Relaxed surfaces of Hf2AlSi (Amm2)

Miller indices refer to the conventional cell with roughly a = 3.8 Å, b = 3.8 Å, c = 10.1 Å. A slab's termination, or an adsorbate's site, needn't be the most stable one. Unless it was free, the lattice is the bulk crystal's, which may come from another functional.

A (111) slab (4 Al, 8 Hf and 4 Si atoms), relaxed in r2SCAN with the first 8 atoms held:
16
Lattice="5.3434 0 0 1.3134 5.2087 0 0 0 23.6355" pbc="T T F"
Si 5.329 0.125 6.203
Hf 2.73 0.681 6.589
Al 2.713 3.425 6.868
Hf 5.396 2.733 7.01
Si 3.985 4.546 8.832
Hf 5.343 0.012 9.011
Hf 2.672 2.002 9.539
Al 5.343 2.69 9.721
Si 1.367 3.889 11.397
Hf 4.053 4.573 11.615
Hf 5.411 1.32 12.181
Al 2.759 2.08 12.278
Hf 1.383 3.902 14.085
Si 4.056 3.157 14.167
Hf 2.808 0.633 14.567
Al 5.546 1.357 15.102

A (111) slab (4 Al, 8 Hf and 4 Si atoms), relaxed in r2SCAN with the first 8 atoms held:
16
Lattice="5.3434 0 0 1.3134 5.2087 0 0 0 23.6355" pbc="T T F"
Al 5.552 1.326 6.076
Hf 2.815 0.585 6.546
Si 4.047 3.12 6.987
Hf 1.375 3.871 7.053
Al 2.717 2.005 8.832
Hf 5.388 1.317 9.015
Hf 4.03 4.536 9.542
Si 1.358 3.861 9.721
Al 5.322 2.671 11.378
Hf 2.636 2.015 11.674
Hf 6.653 5.198 12.149
Si 3.965 4.497 12.29
Hf 5.403 2.694 14.101
Al 2.721 3.395 14.318
Hf 2.742 0.644 14.547
Si 5.337 0.095 14.947

A (111) slab with CO added as an adsorbate (8 Al, 1 C, 16 Hf, 1 O and 8 Si atoms), relaxed in r2SCAN with the first 16 atoms held:
34
Lattice="-4.0301 5.2087 0 -6.6568 -5.2087 0 0 0 23.6355" pbc="T T F"
Si -6.671 -5.084 6.203
Si -5.357 0.125 6.203
Hf -7.957 0.681 6.589
Hf -2.613 0.681 6.589
Al -9.287 -1.784 6.868
Al -3.944 -1.784 6.868
Hf -6.605 -2.475 7.01
Hf -5.291 2.733 7.01
Si -8.015 -0.662 8.832
Si -2.672 -0.662 8.832
Hf -6.657 -5.196 9.011
Hf -5.343 0.012 9.011
Hf -8.015 2.002 9.539
Hf -2.672 2.002 9.539
Al -6.657 -2.518 9.721
Al -5.343 2.69 9.721
Si -5.292 -1.31 11.373
Si -3.977 3.898 11.403
Hf -2.603 -0.652 11.617
Hf -7.967 -0.594 11.611
Hf -5.267 1.323 12.142
Al -2.576 2.031 12.216
Al -7.919 2.101 12.29
Hf -6.547 -3.882 12.435
Si -7.935 -1.979 13.911
Hf -5.241 -1.197 14.043
Hf -3.978 3.734 14.118
Si -2.607 -2.036 14.168
Hf -8.263 0.735 14.62
Hf -2.329 0.683 14.561
C -6.753 -4.693 15.011
Al -5.203 1.315 15.103
Al -6.581 -2.868 15.712
O -9.762 -0.311 15.656

A (111) slab with CO added as an adsorbate (8 Al, 1 C, 16 Hf, 1 O and 8 Si atoms), relaxed in r2SCAN with the first 16 atoms held:
34
Lattice="-4.0301 5.2087 0 -6.6568 -5.2087 0 0 0 23.6355" pbc="T T F"
Si -6.671 -5.084 6.203
Si -5.357 0.125 6.203
Hf -7.957 0.681 6.589
Hf -2.613 0.681 6.589
Al -9.287 -1.784 6.868
Al -3.944 -1.784 6.868
Hf -6.605 -2.475 7.01
Hf -5.291 2.733 7.01
Si -8.015 -0.662 8.832
Si -2.672 -0.662 8.832
Hf -6.657 -5.196 9.011
Hf -5.343 0.012 9.011
Hf -8.015 2.002 9.539
Hf -2.672 2.002 9.539
Al -6.657 -2.518 9.721
Al -5.343 2.69 9.721
Si -5.297 -1.338 11.412
Si -3.98 3.895 11.392
Hf -7.948 -0.653 11.601
Hf -2.617 -0.652 11.611
Hf -5.299 1.322 12.136
Hf -6.613 -3.879 12.166
Al -7.944 2.047 12.313
Al -2.617 2.062 12.274
Si -7.932 -2.094 14.073
Si -6.578 3.149 14.142
Hf -3.907 3.924 14.085
Hf -5.255 -1.278 14.175
Hf -2.422 0.606 14.558
Hf -7.821 0.604 14.694
Al -4.966 1.429 14.989
Al -6.417 -3.825 15.107
C -6.151 -0.42 15.865
O -7.008 0.119 16.624

A (111) slab (8 Al, 16 Hf and 8 Si atoms), relaxed in r2SCAN with the first 16 atoms held:
32
Lattice="-4.0301 5.2087 0 -6.6568 -5.2087 0 0 0 23.6355" pbc="T T F"
Si -6.671 -5.084 6.203
Si -5.357 0.125 6.203
Hf -7.957 0.681 6.589
Hf -2.613 0.681 6.589
Al -9.287 -1.784 6.868
Al -3.944 -1.784 6.868
Hf -6.605 -2.475 7.01
Hf -5.291 2.733 7.01
Si -8.015 -0.662 8.832
Si -2.672 -0.662 8.832
Hf -6.657 -5.196 9.011
Hf -5.343 0.012 9.011
Hf -8.015 2.002 9.539
Hf -2.672 2.002 9.539
Al -6.657 -2.518 9.721
Al -5.343 2.69 9.721
Si -5.285 -1.321 11.396
Si -3.971 3.888 11.396
Hf -7.942 -0.633 11.614
Hf -2.599 -0.634 11.614
Hf -6.581 -3.889 12.178
Hf -5.268 1.32 12.177
Al -7.918 2.083 12.278
Al -2.575 2.083 12.278
Hf -5.251 -1.303 14.084
Hf -3.937 3.907 14.084
Si -7.924 -2.051 14.165
Si -6.61 3.158 14.165
Hf -7.846 0.632 14.566
Hf -2.503 0.632 14.566
Al -6.422 -3.847 15.095
Al -5.108 1.363 15.095

A (110) slab (7 Al, 14 Hf and 7 Si atoms), relaxed in r2SCAN:
28
Lattice="5.3434 0 0 0 10.0691 0 0 0 23.014" pbc="T T F"
Al 1.364 7.903 7.229
Si 4.043 4.356 7.432
Hf 1.471 5.123 7.673
Hf 4.105 7.033 7.703
Al 0.159 2.709 8.534
Si 2.774 9.408 8.664
Hf 2.839 2.112 8.88
Hf 0.095 9.994 8.911
Hf 1.325 7.123 10.048
Si 1.365 4.322 10.183
Hf 4.048 5.01 10.154
Al 3.984 7.828 10.28
Hf 2.717 0.031 11.507
Hf 0.045 2.099 11.507
Al 2.717 2.783 11.507
Si 0.045 9.417 11.507
Al 1.449 7.828 12.734
Si 4.069 4.322 12.831
Hf 1.385 5.01 12.86
Hf 4.109 7.123 12.966
Hf 2.594 2.112 14.134
Hf 5.338 9.994 14.103
Si 2.659 9.408 14.35
Al 5.275 2.709 14.48
Hf 3.963 5.123 15.341
Hf 1.328 7.033 15.311
Si 1.39 4.356 15.582
Al 4.07 7.903 15.785

A (110) slab with CO added as an adsorbate (14 Al, 1 C, 28 Hf, 1 O and 14 Si atoms), relaxed in r2SCAN with the first 32 atoms held:
58
Lattice="-10.6869 0 0 -5.3434 -10.0691 0 0 0 23.014" pbc="T T F"
Al -9.323 -2.166 5.979
Al -3.98 -2.166 5.979
Si -11.987 -5.714 6.182
Si -6.644 -5.714 6.182
Hf -9.216 -4.946 6.423
Hf -3.873 -4.946 6.423
Hf -11.925 -3.036 6.453
Hf -6.582 -3.036 6.453
Al -10.528 -7.36 7.284
Al -5.185 -7.36 7.284
Si -7.913 -0.661 7.414
Si -2.57 -0.661 7.414
Hf -13.191 -7.957 7.63
Hf -7.848 -7.957 7.63
Hf -10.591 -0.075 7.661
Hf -5.248 -0.075 7.661
Hf -9.362 -2.947 8.798
Hf -4.019 -2.947 8.798
Si -9.322 -5.747 8.933
Si -3.979 -5.747 8.933
Hf -11.982 -5.059 8.904
Hf -6.639 -5.059 8.904
Al -6.702 -2.241 9.03
Al -1.359 -2.241 9.03
Hf -13.314 -10.038 10.257
Hf -7.97 -10.038 10.257
Hf -10.642 -7.97 10.257
Hf -5.298 -7.97 10.257
Al -13.314 -7.286 10.257
Al -7.97 -7.286 10.257
Si -10.642 -0.652 10.257
Si -5.298 -0.652 10.257
Al -3.903 -2.25 11.523
Al -9.251 -2.24 11.493
Si -11.966 -5.744 11.614
Si -6.608 -5.739 11.58
Hf -9.294 -5.05 11.605
Hf -3.954 -5.058 11.61
Hf -11.93 -2.961 11.67
Hf -6.598 -2.946 11.697
Hf -10.664 -0.061 12.841
Hf -5.333 -0.061 12.843
Hf -13.411 -7.945 12.89
Hf -8.075 -7.949 12.888
Si -8.007 -0.664 13.086
Si -2.661 -0.653 13.091
Al -10.73 -7.352 13.221
Al -5.4 -7.355 13.18
Hf -6.653 -4.945 14.107
Hf -9.246 -3.063 14.071
Hf -12.04 -4.929 14.227
Hf -3.95 -3.01 14.206
Si -3.943 -5.762 14.303
Si -9.233 -5.734 14.32
Al -11.779 -2.107 14.404
Al -6.578 -2.153 14.514
C -2.262 -3.617 15.595
O -3.139 -2.942 16.212

A (110) slab with CO added as an adsorbate (14 Al, 1 C, 28 Hf, 1 O and 14 Si atoms), relaxed in r2SCAN with the first 32 atoms held:
58
Lattice="-10.6869 0 0 -5.3434 -10.0691 0 0 0 23.014" pbc="T T F"
Al -9.323 -2.166 5.979
Al -3.98 -2.166 5.979
Si -11.987 -5.714 6.182
Si -6.644 -5.714 6.182
Hf -9.216 -4.946 6.423
Hf -3.873 -4.946 6.423
Hf -11.925 -3.036 6.453
Hf -6.582 -3.036 6.453
Al -10.528 -7.36 7.284
Al -5.185 -7.36 7.284
Si -7.913 -0.661 7.414
Si -2.57 -0.661 7.414
Hf -13.191 -7.957 7.63
Hf -7.848 -7.957 7.63
Hf -10.591 -0.075 7.661
Hf -5.248 -0.075 7.661
Hf -9.362 -2.947 8.798
Hf -4.019 -2.947 8.798
Si -9.322 -5.747 8.933
Si -3.979 -5.747 8.933
Hf -11.982 -5.059 8.904
Hf -6.639 -5.059 8.904
Al -6.702 -2.241 9.03
Al -1.359 -2.241 9.03
Hf -13.314 -10.038 10.257
Hf -7.97 -10.038 10.257
Hf -10.642 -7.97 10.257
Hf -5.298 -7.97 10.257
Al -13.314 -7.286 10.257
Al -7.97 -7.286 10.257
Si -10.642 -0.652 10.257
Si -5.298 -0.652 10.257
Al -3.902 -2.26 11.496
Al -9.246 -2.24 11.499
Si -11.967 -5.733 11.598
Si -6.607 -5.74 11.585
Hf -3.952 -5.063 11.612
Hf -9.297 -5.049 11.619
Hf -6.591 -2.953 11.702
Hf -11.932 -2.913 11.766
Hf -5.322 -0.079 12.84
Hf -10.634 -0.039 12.822
Hf -13.399 -7.972 12.882
Hf -8.051 -7.954 12.886
Si -2.65 -0.643 12.998
Si -7.984 -0.684 13.09
Al -10.709 -7.385 13.192
Al -5.387 -7.359 13.184
Hf -6.658 -4.95 14.114
Hf -9.279 -3.061 14.076
Hf -3.865 -3.016 14.145
Hf -12.02 -5.046 14.205
Si -9.233 -5.752 14.328
Si -3.944 -5.763 14.302
Al -6.552 -2.203 14.522
Al -1.074 -1.774 14.626
C -1.968 -3.49 15.335
O -2.518 -2.358 15.794

A (110) slab with CO added as an adsorbate (14 Al, 1 C, 28 Hf, 1 O and 14 Si atoms), relaxed in r2SCAN with the first 32 atoms held:
58
Lattice="-10.6869 0 0 -5.3434 -10.0691 0 0 0 23.014" pbc="T T F"
Al -9.323 -2.166 5.979
Al -3.98 -2.166 5.979
Si -11.987 -5.714 6.182
Si -6.644 -5.714 6.182
Hf -9.216 -4.946 6.423
Hf -3.873 -4.946 6.423
Hf -11.925 -3.036 6.453
Hf -6.582 -3.036 6.453
Al -10.528 -7.36 7.284
Al -5.185 -7.36 7.284
Si -7.913 -0.661 7.414
Si -2.57 -0.661 7.414
Hf -13.191 -7.957 7.63
Hf -7.848 -7.957 7.63
Hf -10.591 -0.075 7.661
Hf -5.248 -0.075 7.661
Hf -9.362 -2.947 8.798
Hf -4.019 -2.947 8.798
Si -9.322 -5.747 8.933
Si -3.979 -5.747 8.933
Hf -11.982 -5.059 8.904
Hf -6.639 -5.059 8.904
Al -6.702 -2.241 9.03
Al -1.359 -2.241 9.03
Hf -13.314 -10.038 10.257
Hf -7.97 -10.038 10.257
Hf -10.642 -7.97 10.257
Hf -5.298 -7.97 10.257
Al -13.314 -7.286 10.257
Al -7.97 -7.286 10.257
Si -10.642 -0.652 10.257
Si -5.298 -0.652 10.257
Al -3.914 -2.253 11.549
Al -9.234 -2.244 11.481
Si -11.96 -5.739 11.576
Si -6.623 -5.748 11.615
Hf -9.307 -5.052 11.596
Hf -3.963 -5.063 11.582
Hf -6.599 -2.956 11.696
Hf -11.913 -2.942 11.696
Hf -10.685 -0.081 12.849
Hf -5.342 -0.058 12.846
Hf -13.411 -7.953 12.875
Hf -8.077 -7.936 12.886
Si -8.026 -0.651 13.062
Si -2.674 -0.641 13.099
Al -5.396 -7.36 13.236
Al -10.738 -7.343 13.216
Hf -12.014 -4.918 14.088
Hf -9.334 -3.024 14.052
Si -3.831 -5.774 14.229
Hf -4.012 -3.045 14.225
Si -9.292 -5.704 14.322
Hf -6.668 -4.99 14.278
Al -6.594 -2.138 14.456
Al -1.237 -2.135 14.519
C -5.233 -3.916 15.702
O -6.063 -4.592 16.339

A (110) slab (14 Al, 28 Hf and 14 Si atoms), relaxed in r2SCAN with the first 32 atoms held:
56
Lattice="-10.6869 0 0 -5.3434 -10.0691 0 0 0 23.014" pbc="T T F"
Al -9.323 -2.166 5.979
Al -3.98 -2.166 5.979
Si -11.987 -5.714 6.182
Si -6.644 -5.714 6.182
Hf -9.216 -4.946 6.423
Hf -3.873 -4.946 6.423
Hf -11.925 -3.036 6.453
Hf -6.582 -3.036 6.453
Al -10.528 -7.36 7.284
Al -5.185 -7.36 7.284
Si -7.913 -0.661 7.414
Si -2.57 -0.661 7.414
Hf -13.191 -7.957 7.63
Hf -7.848 -7.957 7.63
Hf -10.591 -0.075 7.661
Hf -5.248 -0.075 7.661
Hf -9.362 -2.947 8.798
Hf -4.019 -2.947 8.798
Si -9.322 -5.747 8.933
Si -3.979 -5.747 8.933
Hf -11.982 -5.059 8.904
Hf -6.639 -5.059 8.904
Al -6.702 -2.241 9.03
Al -1.359 -2.241 9.03
Hf -13.314 -10.038 10.257
Hf -7.97 -10.038 10.257
Hf -10.642 -7.97 10.257
Hf -5.298 -7.97 10.257
Al -13.314 -7.286 10.257
Al -7.97 -7.286 10.257
Si -10.642 -0.652 10.257
Si -5.298 -0.652 10.257
Al -9.236 -2.238 11.484
Al -3.894 -2.238 11.485
Si -11.959 -5.747 11.58
Si -6.616 -5.744 11.58
Hf -9.298 -5.057 11.61
Hf -3.954 -5.056 11.611
Hf -11.92 -2.945 11.716
Hf -6.577 -2.944 11.715
Hf -13.433 -7.956 12.886
Hf -8.09 -7.954 12.886
Hf -10.688 -0.072 12.851
Hf -5.346 -0.071 12.85
Si -8.024 -0.66 13.099
Si -2.68 -0.659 13.1
Al -10.754 -7.356 13.23
Al -5.41 -7.356 13.226
Hf -12.067 -4.943 14.092
Hf -6.721 -4.943 14.091
Hf -9.355 -3.033 14.061
Hf -4.008 -3.032 14.062
Si -9.293 -5.712 14.331
Si -3.95 -5.712 14.332
Al -6.611 -2.163 14.529
Al -1.269 -2.161 14.532
